Relaxed structures from a DFT study of interstitial O near the interface of amorphous HfO2 on amorphous In3GaZn2O8

They can include metastable forms and reference structures, such as a clean host or a free molecule. Learned potentials proposed many of the starting structures, and made any amorphous part.

A periodic cell (Ga20Hf80In60O321Zn40, charge -2), relaxed in HSE06:
521
Lattice="11 11 0 -11 11 0 0 0 26.6804" pbc="T T T"
O 4.347 5.785 0.326
In 1.713 9.241 0.268
O 4.339 16.784 0.321
In 1.72 20.244 0.257
O -5.965 11.034 0.531
O 5.039 11.038 0.524
Ga 0.834 4.085 0.746
O -7.521 8.292 0.715
O 3.476 8.293 0.713
Ga 0.831 15.075 0.758
In -1.36 1.835 0.947
O -0.493 5.401 0.918
O -0.497 16.392 0.918
In -1.357 12.82 0.972
O 0.402 7.792 1.12
Zn -5.93 12.889 1.112
Zn 5.074 12.894 1.102
O 0.416 18.782 1.107
O -3.968 5.321 1.426
Zn -4.098 7.41 1.418
Zn 6.908 7.406 1.417
O -3.962 16.32 1.438
O -3.574 9.674 1.468
O 7.427 9.684 1.464
O -2.144 7.364 1.56
O -2.14 18.366 1.566
In -1.393 9.404 1.804
In -1.39 20.409 1.786
O 0.607 2.597 1.905
O 0.695 10.221 1.898
In -9.101 11.944 1.932
In 1.911 11.942 1.911
O 0.607 13.585 1.924
O 0.698 21.214 1.887
O 1.94 5.082 1.955
In -6.156 9.529 1.959
In 4.85 9.532 1.95
O 1.941 16.072 1.957
In 3.653 6.538 2.098
In 3.662 17.532 2.101
Zn -3.782 11.42 2.307
Zn 7.221 11.425 2.305
In -2.103 5.293 2.356
Ga 0.73 6.47 2.404
O -7.441 13.155 2.43
O 3.561 13.159 2.425
Zn -5.063 15.143 2.444
Zn 5.937 15.145 2.44
In -2.098 16.277 2.365
Ga 0.736 17.465 2.398
O -1.769 11.412 2.5
O 9.241 11.424 2.472
O -4.55 13.301 2.515
O 6.457 13.303 2.496
O -5.623 7.636 2.749
O 5.373 7.639 2.74
O -1.82 3.228 2.755
O -1.823 14.215 2.792
O -7.898 10.415 2.928
O 3.103 10.413 2.917
Zn 3.025 3.823 3.257
O 2.112 7.38 3.261
Zn 3.02 14.822 3.265
O 2.12 18.369 3.256
O 4.599 5.052 3.433
O 4.602 16.046 3.438
O -5.242 10.719 3.536
O 5.755 10.728 3.534
O -0.509 17.003 3.649
O -0.51 5.996 3.66
In 1.513 9.27 3.706
In 1.515 20.255 3.695
O -0.755 9.109 3.893
Zn -6.804 11.847 3.86
Zn 4.187 11.849 3.851
O -0.756 20.116 3.873
In 0 3.356 3.998
Zn -3.245 13.455 3.994
Zn 7.776 13.469 3.959
In 0.001 14.341 4.022
O -3.105 5.643 4.24
O 0.656 1.288 4.301
O -3.101 16.64 4.253
O 0.612 12.283 4.359
In 9.932 11.129 4.525
In 5.754 6.611 4.642
In -1.098 11.111 4.571
O 1.84 4.015 4.729
In -5.235 6.598 4.659
In -1.771 7.4 4.702
O 1.843 15.025 4.741
In -1.783 18.408 4.658
O -3.732 8.118 4.839
O 7.262 8.134 4.81
O 7.997 11.702 4.913
O -3.023 11.702 4.956
In -4.412 9.943 5.32
In 6.614 9.961 5.308
O 3.419 12.323 5.494
O -7.538 12.35 5.509
O -1.209 3.668 5.63
O 3.811 6.942 5.646
O -9.209 9.276 5.739
O -3.939 14.115 5.707
O 7.061 14.116 5.664
O -1.19 14.749 5.654
O 3.833 17.938 5.652
O 1.814 9.328 5.756
Ga -2.913 4.673 5.856
Ga -2.929 15.678 5.883
In 2.589 5.288 6.187
In 2.619 16.293 6.195
O -4.691 5.523 6.344
O -6.325 9.74 6.274
O 4.719 9.734 6.296
In -9.49 12.127 6.253
In 1.48 12.074 6.302
O -4.692 16.57 6.332
Ga -7.684 8.484 6.512
Ga 3.332 8.493 6.514
O 10.626 11.026 6.525
O -1.15 18.903 6.545
O -1.106 7.93 6.571
O -0.415 11.017 6.588
Ga -6.763 11.425 6.931
Ga 4.243 11.433 6.891
In 7.622 12.454 6.929
Zn -5.52 14.595 6.869
Zn 5.503 14.608 6.875
Zn 0.3 9.173 7.037
In -3.423 12.408 6.997
Zn 0.274 20.15 7
O -3.642 10.346 7.186
O 7.425 10.399 7.171
O -2.167 5.336 7.428
O 1.01 5.518 7.446
O -5.466 12.589 7.439
O 5.559 12.589 7.378
O 1.039 16.579 7.434
O 3.813 4.293 7.46
O 3.823 15.27 7.479
O -2.237 16.276 7.531
In -0.337 14.994 7.618
In -0.437 3.986 7.663
O 0.831 2.262 7.914
O -8.311 11.303 7.881
O 2.743 11.302 7.909
O 0.841 13.257 7.916
Ga -1.927 18.056 7.949
Ga -1.869 7.077 7.978
O -1.938 2.316 8.07
O -1.975 13.328 8.096
Zn -4.771 17.16 8.128
Zn -4.648 6.039 8.174
O 2.847 8.105 8.246
O 2.797 19.108 8.236
In 10.308 11.589 8.572
O -3.494 7.511 8.749
O 7.454 7.641 8.652
In -0.862 11.471 8.651
O -4.733 15.112 8.728
O 6.326 15.053 8.793
O 0.577 9.767 8.895
O 0.491 20.787 8.865
Zn 1.483 6.698 8.958
Zn 1.451 17.733 8.992
In -3.951 9.701 9.144
In 7.023 9.739 9.069
O -0.627 18.096 9.241
O -0.561 6.978 9.286
Zn 2.112 12.923 9.347
Zn 5.41 12.353 9.405
Zn -8.878 12.934 9.36
In 4.29 4.463 9.524
In -8.35 9.804 9.509
O -1.876 9.782 9.495
In 2.651 9.814 9.526
Zn -5.58 12.27 9.493
In -2.869 14.763 9.477
In 4.267 15.46 9.537
O -6.149 10.346 9.559
O 4.978 10.419 9.559
O 9.044 10.066 9.708
O -3.736 11.835 9.687
O 7.275 12.212 9.716
O -0.757 15.345 9.694
In -2.993 3.344 9.755
O -0.973 4.217 9.785
O -5.754 6.362 9.826
O 5.213 6.458 9.797
O -7.014 13.461 9.868
O 3.967 13.457 9.889
O 2.644 5.601 10.227
Ga -0.463 8.755 10.237
O 2.638 16.65 10.269
Ga -0.493 19.833 10.267
O -0.578 1.198 10.528
O -0.768 12.117 10.585
O 1.399 7.938 10.72
O -8.696 11.455 10.731
O 2.255 11.465 10.746
O 1.251 18.984 10.714
Ga -1.204 5.874 10.778
O -2.944 16.461 10.778
Ga -1.152 17.002 10.762
In 6.97 7.13 10.943
In -3.997 7.014 10.977
In 3.696 7.206 11.074
O -4.503 8.978 11.086
O 6.646 9.14 11.131
In 3.787 18.164 11.13
O 1.642 2.954 11.191
O -3.006 5.219 11.154
In 8.525 11.563 11.25
O 1.643 13.975 11.151
O -1.844 7.599 11.316
O -1.815 18.746 11.34
O -2.504 13.992 11.381
In -0.394 14.052 11.41
O 3.565 9.178 11.539
Ga -5.914 10.094 11.547
Ga 5.148 10.158 11.532
In -2.764 11.893 11.496
In -0.401 3.02 11.585
O -7.528 9.105 11.59
O -2.504 2.682 11.765
Zn 0.646 11.362 11.809
Zn -10.222 11.399 11.869
In -7.437 12.921 11.915
In 3.508 12.91 11.93
O 4.042 4.074 12.134
In 2.029 4.772 12.107
O -0.148 9.605 12.051
O -5.601 11.874 12.07
O 4.007 15.044 12.146
In 2.003 15.773 12.143
O -0.168 20.718 12.122
O -0.137 5.197 12.176
O 5.4 11.9 12.224
O -0.149 16.246 12.162
O -5.612 6.726 12.541
O 5.361 6.825 12.494
In 1.339 8.297 12.797
In 1.347 19.324 12.779
Zn -2.968 4.198 12.907
O -2.99 10.439 12.943
O 8.057 10.706 13.031
In -1.86 8.73 13.074
O -0.215 12.595 13.098
Zn -3.005 14.75 13.086
In -1.839 19.806 13.122
O -0.173 1.538 13.169
O 2.613 6.578 13.181
O 2.603 17.59 13.197
Ga 4.911 5.195 13.27
Ga 4.957 16.088 13.28
O -3.275 12.859 13.518
O -5.791 9.896 13.613
O -8.387 12.006 13.559
O 2.585 11.998 13.571
O 5.193 9.878 13.682
O 6.378 15.08 13.805
O -4.61 15.36 13.839
O -0.285 7.456 13.867
Zn -5.1 8.102 13.928
O -0.28 18.485 13.871
O 1.247 3.933 13.966
O -3.277 7.612 14.034
Zn 5.867 8.072 13.955
O 1.195 14.925 13.977
O 7.727 7.805 14.13
Hf 6.365 11.421 14.203
Hf -4.514 11.46 14.228
Zn -7.575 10.377 14.33
Zn 3.355 10.377 14.337
O -1.811 4.567 14.422
Hf -0.034 5.552 14.384
Zn -1.617 12.169 14.44
O -1.843 15.605 14.432
Hf -0.051 16.549 14.365
Hf 1.211 2.032 14.692
O -8.76 8.785 14.679
O 2.227 8.762 14.682
Zn 9.796 11.759 14.698
Hf 1.107 12.939 14.706
O 4.285 5.312 15.041
O 4.324 16.303 15.028
O 5.207 12.921 15.103
O -5.821 12.951 15.097
Hf 3.142 18.003 15.34
Hf 3.136 6.999 15.383
O -10.506 10.968 15.401
O 0.58 11.018 15.439
O 8.086 11.468 15.384
O -2.858 11.15 15.502
Zn -2.741 17.674 15.528
Zn -2.728 6.701 15.565
O -6.091 8.004 15.643
O -0.651 13.449 15.649
O -0.539 2.455 15.68
O 4.908 7.98 15.667
Hf -5.181 14.873 15.736
O 1.474 5.92 15.837
Hf 5.813 14.895 15.773
O 1.482 16.935 15.823
O -5.14 10.81 16.237
O 5.899 10.775 16.201
O -8.532 13.404 16.243
O 2.431 13.355 16.228
O -1.004 5.935 16.263
O -7.873 10.746 16.29
O 3.168 10.684 16.315
O -1.007 16.949 16.271
Hf -1.751 3.857 16.447
O -4.047 5.432 16.4
O -3.52 13.731 16.369
O 7.476 13.803 16.401
O -3.985 16.379 16.419
Hf -1.797 14.883 16.458
Hf -9.603 9.745 16.652
Hf 1.37 9.771 16.672
Hf -6.63 12.229 16.849
Hf 4.343 12.21 16.845
O -3.349 7.929 17.066
O 7.639 7.916 17.072
Hf -5.175 8.946 17.178
Hf 5.821 8.93 17.198
O 2.531 7.801 17.315
Hf -3.188 11.858 17.318
Hf 7.778 11.908 17.31
O 4.65 14.391 17.345
O 2.519 18.839 17.287
O -0.184 8.281 17.387
O -6.302 14.412 17.363
O -0.19 19.292 17.38
O 0.139 4.12 17.62
O 0.129 15.098 17.594
Hf 0.634 17.407 17.627
Hf 0.643 6.408 17.652
O -1.485 10.665 17.734
O 9.468 10.681 17.665
Hf 2.021 3.319 17.924
Hf 2.014 14.307 17.899
O -1.749 2.076 18.245
O -2.369 4.65 18.235
Hf -1.941 8.797 18.347
O 5.943 12.269 18.332
O -1.741 13.061 18.279
O -2.371 15.634 18.268
Hf -1.95 19.8 18.329
Hf -3.926 6.026 18.351
O -5.683 7.396 18.415
O 5.316 7.38 18.428
O -5.044 12.267 18.362
Hf -3.92 17.018 18.361
O -6.496 9.889 18.531
O 4.51 9.879 18.545
O -3.764 10.009 18.528
O 7.228 10.016 18.527
O -9.703 10.675 18.472
O 1.311 10.674 18.503
O 2.184 5.187 18.727
O -7.626 12.907 18.692
O 3.365 12.886 18.683
O 2.177 16.181 18.703
O 0.903 2.131 19.132
O 0.905 13.137 19.141
Hf -0.508 0.562 19.219
Hf -0.5 11.565 19.257
O 5.971 15.812 19.332
Hf -0.951 3.676 19.438
Hf -7.381 8.146 19.358
Hf 3.608 8.134 19.359
Hf -5.742 14 19.448
Hf 5.24 13.994 19.442
Hf -0.938 14.662 19.441
O -5.009 15.824 19.379
O -0.313 5.884 19.522
O -2.656 7.183 19.506
O -0.307 16.875 19.512
O -2.641 18.185 19.501
O 1.502 7.721 19.768
O 1.508 18.727 19.76
O -0.976 9.457 20.032
Hf -5.096 10.7 20.024
Hf 5.906 10.688 20.034
O -0.976 20.488 19.992
Hf -8.495 11.679 20.08
Hf 2.511 11.668 20.09
O -4.17 13.451 20.542
O 6.828 13.457 20.517
Hf 1.533 5.785 20.643
Hf 1.538 16.785 20.622
O 3.635 17.563 20.642
O -1.161 1.939 20.704
O 3.63 6.57 20.659
O -8.273 9.717 20.738
O 2.737 9.704 20.745
O -6.479 12.033 20.735
O 4.528 12.036 20.729
O -1.152 12.94 20.738
O -2.27 4.504 20.752
O -2.25 15.49 20.769
O -5.916 9.034 20.913
O 5.102 9.035 20.93
O 0.496 3.992 21.036
O -10.354 11.188 20.999
O 0.659 11.183 21.024
O 0.509 14.995 21.042
Hf -1.692 6.352 21.139
Hf -1.686 17.342 21.135
Hf 0.718 9.075 21.2
O -6.702 14.687 21.156
O 4.303 14.689 21.152
Hf 0.716 20.079 21.183
O -3.667 10.646 21.382
O 7.343 10.654 21.382
O -8.691 12.922 21.718
O 2.318 12.924 21.721
O 0.112 6.979 21.901
O 0.112 17.985 21.887
Hf -3.508 14.498 22.014
Hf 7.483 14.501 22
Hf 0.329 2.147 22.067
O -2.948 7.619 22.105
Hf 0.343 13.158 22.083
O -2.945 18.611 22.102
Hf 4.399 5.49 22.218
Hf 4.394 16.499 22.216
O -4.588 5.223 22.388
O -4.584 16.219 22.398
O 2.268 5.638 22.541
O 2.267 16.647 22.529
Hf -7.088 9.147 22.582
Hf 3.917 9.141 22.588
Hf -6.838 13.149 22.649
Hf -2.776 9.534 22.661
Hf 8.22 9.527 22.657
Hf 4.161 13.152 22.651
O 1.975 8.561 22.831
O -0.763 9.407 22.815
O 1.97 19.568 22.819
O -0.767 20.409 22.797
O -2.144 5.372 23.088
O -6.784 11.038 23.125
O 4.211 11.04 23.121
O -2.14 16.37 23.098
O -2.108 2.624 23.279
O -6.202 7.378 23.272
O 4.801 7.371 23.28
O -4.804 13.367 23.281
O 6.197 13.368 23.266
O -2.109 13.627 23.305
O 4.045 4.055 23.638
O 4.041 15.057 23.633
O 0.609 0.682 23.719
O 0.608 11.685 23.733
O 0.425 3.25 23.811
Hf -3.732 6.598 23.8
Hf 1.356 6.87 23.822
O 0.427 14.256 23.827
Hf -3.728 17.593 23.802
Hf 1.353 17.874 23.812
O 8.623 10.918 24.246
O -3.711 8.659 24.261
O 7.29 8.654 24.263
O -2.378 10.922 24.255
Hf -1.277 4.218 24.544
O -7.786 12.83 24.56
O 3.215 12.834 24.564
Hf -1.281 15.22 24.562
Hf -0.482 10.258 24.695
Hf -3.46 12.714 24.689
Hf 7.544 12.71 24.671
Hf -0.479 21.258 24.683
O -7.252 9.211 24.85
O 3.759 9.211 24.848
O -0.061 5.916 24.911
O 6.144 11.201 24.94
O -0.059 16.92 24.91
O -5.237 5.813 25.001
O 5.768 5.811 25.008
O -4.857 11.202 24.952
O 2.814 17.314 25.04
O 2.816 6.314 25.051
O 0.594 8.513 25.245
O 0.595 19.518 25.235
Hf 1.176 1.911 25.255
Hf -6.868 11.124 25.264
Hf 4.134 11.125 25.259
Hf 1.173 12.91 25.265
O -2.955 3.516 25.485
O -2.584 6.269 25.486
O -2.955 14.516 25.508
O -2.581 17.261 25.492
Hf 3.859 4.348 25.602
Hf -6.507 7.402 25.583
Hf 4.499 7.402 25.583
Hf 3.851 15.347 25.598
Hf -3.693 9.9 26.074
Hf 7.308 9.903 26.069
O -0.15 0.587 26.185
O -0.399 3.136 26.204
O -1.692 9.162 26.22
O -0.146 11.582 26.203
O -0.4 14.125 26.22
O -1.691 20.161 26.215
O 2.167 3.525 26.273
Zn -4.233 4.699 26.304
O 2.167 14.518 26.284
Zn -4.233 15.702 26.315
Hf -0.97 7.12 26.361
O -5.728 14.2 26.412
O 5.272 14.203 26.401
Hf -0.966 18.117 26.363
O -4.951 8.314 26.546
O -8.622 11.3 26.502
O 2.38 11.295 26.5
O 6.05 8.318 26.552
O -3.04 11.969 26.641
O 7.96 11.973 26.622
